Relaxed surfaces of Nb3Ti2S2 (I4/mmm)

Miller indices refer to the conventional cell with roughly a = 3.3 Å, c = 20.9 Å. A slab's termination, or an adsorbate's site, needn't be the most stable one. Unless it was free, the lattice is the bulk crystal's, which may come from another functional.

A (001) slab (3 Nb, 2 S and 2 Ti atoms), relaxed in r2SCAN:
7
Lattice="3.2981 0 0 0 3.2981 0 0 0 23.2257" pbc="T T F"
S 0 0 7.375
Ti 1.649 1.649 8.247
Nb 0 0 10.004
Nb 1.649 1.649 11.613
Nb 0 0 13.221
Ti 1.649 1.649 14.978
S 0 0 15.85

A (116) slab (18 Nb, 12 S and 12 Ti atoms), relaxed in r2SCAN:
42
Lattice="4.6643 0 0 0 13.1171 0 0 0 29.1483" pbc="T T F"
S 0 6.623 7.339
Ti 2.332 6.878 8.082
Nb 0 8.365 9.09
S 2.332 4.813 9.273
Ti 0 5.544 9.809
Nb 2.332 9.576 9.963
Nb 2.332 6.979 10.802
Nb 0 10.809 10.802
S 0 3.481 11.164
Ti 2.332 4.161 11.706
Nb 0 8.257 11.836
Ti 2.332 12.371 11.844
S 0 13.052 11.752
Nb 0 5.613 12.692
Nb 2.332 9.671 12.661
S 2.332 2.054 13.039
Ti 0 2.773 13.539
Nb 2.332 6.948 13.661
Ti 0 11.182 13.699
S 2.332 11.817 14.148
Nb 2.332 4.23 14.568
Nb 0 8.321 14.58
S 0 0.734 15
Ti 2.332 1.369 15.449
Nb 0 5.603 15.487
Ti 2.332 9.778 15.609
S 0 10.497 16.11
Nb 0 2.88 16.487
Nb 2.332 6.938 16.457
Ti 0 0.18 17.304
Nb 2.332 4.294 17.313
Ti 0 8.39 17.442
S 2.332 12.616 17.396
S 2.332 9.07 17.985
Nb 2.332 1.742 18.346
Nb 0 5.572 18.346
Nb 0 2.975 19.185
Ti 2.332 7.007 19.34
S 0 7.738 19.876
Nb 2.332 4.186 20.058
Ti 0 5.673 21.067
S 2.332 5.928 21.809

A (116) slab (27 Nb, 18 S and 18 Ti atoms), relaxed in r2SCAN:
63
Lattice="4.6643 0 0 0 13.1171 0 0 0 35.0663" pbc="T T F"
S 0 6.438 7.312
Ti 2.332 6.721 8.056
Nb 0 8.22 9.021
S 2.332 4.686 9.311
Ti 0 5.436 9.8
Nb 2.332 9.46 9.862
Nb 0 10.73 10.67
Nb 2.332 6.884 10.792
S 0 3.437 11.269
S 0 12.996 11.62
Ti 2.332 12.261 11.665
Ti 2.332 4.144 11.768
Nb 0 8.193 11.772
Nb 2.332 9.609 12.571
Nb 0 5.597 12.743
S 2.332 2.124 13.22
Ti 0 11.14 13.526
Nb 2.332 6.945 13.648
Ti 0 2.842 13.684
S 2.332 11.81 13.989
Nb 0 8.306 14.517
Nb 2.332 4.318 14.697
S 0 0.881 15.218
Ti 2.332 9.804 15.472
Nb 0 5.682 15.566
Ti 2.332 1.579 15.677
S 0 10.511 15.915
Nb 2.332 7.011 16.469
Nb 0 3.078 16.659
S 2.332 12.725 17.197
Ti 0 8.545 17.423
Nb 2.332 4.41 17.533
Ti 0 0.274 17.643
S 2.332 9.211 17.87
Nb 0 5.741 18.407
Nb 2.332 1.808 18.598
S 0 11.425 19.151
Ti 2.332 7.241 19.389
Nb 0 3.138 19.5
Ti 2.332 12.133 19.594
S 0 7.938 19.848
Nb 2.332 4.501 20.369
Nb 0 0.513 20.549
S 2.332 10.126 21.077
Nb 2.332 1.875 21.418
Ti 0 5.978 21.383
Ti 0 10.796 21.541
S 2.332 6.696 21.846
Nb 0 3.222 22.323
Nb 2.332 12.328 22.496
Nb 0 0.626 23.295
Ti 2.332 4.675 23.298
S 0 8.94 23.446
Ti 2.332 9.676 23.401
S 0 5.383 23.798
Nb 2.332 1.935 24.275
Nb 0 11.206 24.396
Nb 2.332 12.476 25.205
Ti 0 3.383 25.266
S 2.332 4.133 25.755
Nb 0 0.599 26.045
Ti 2.332 2.098 27.011
S 0 2.382 27.754
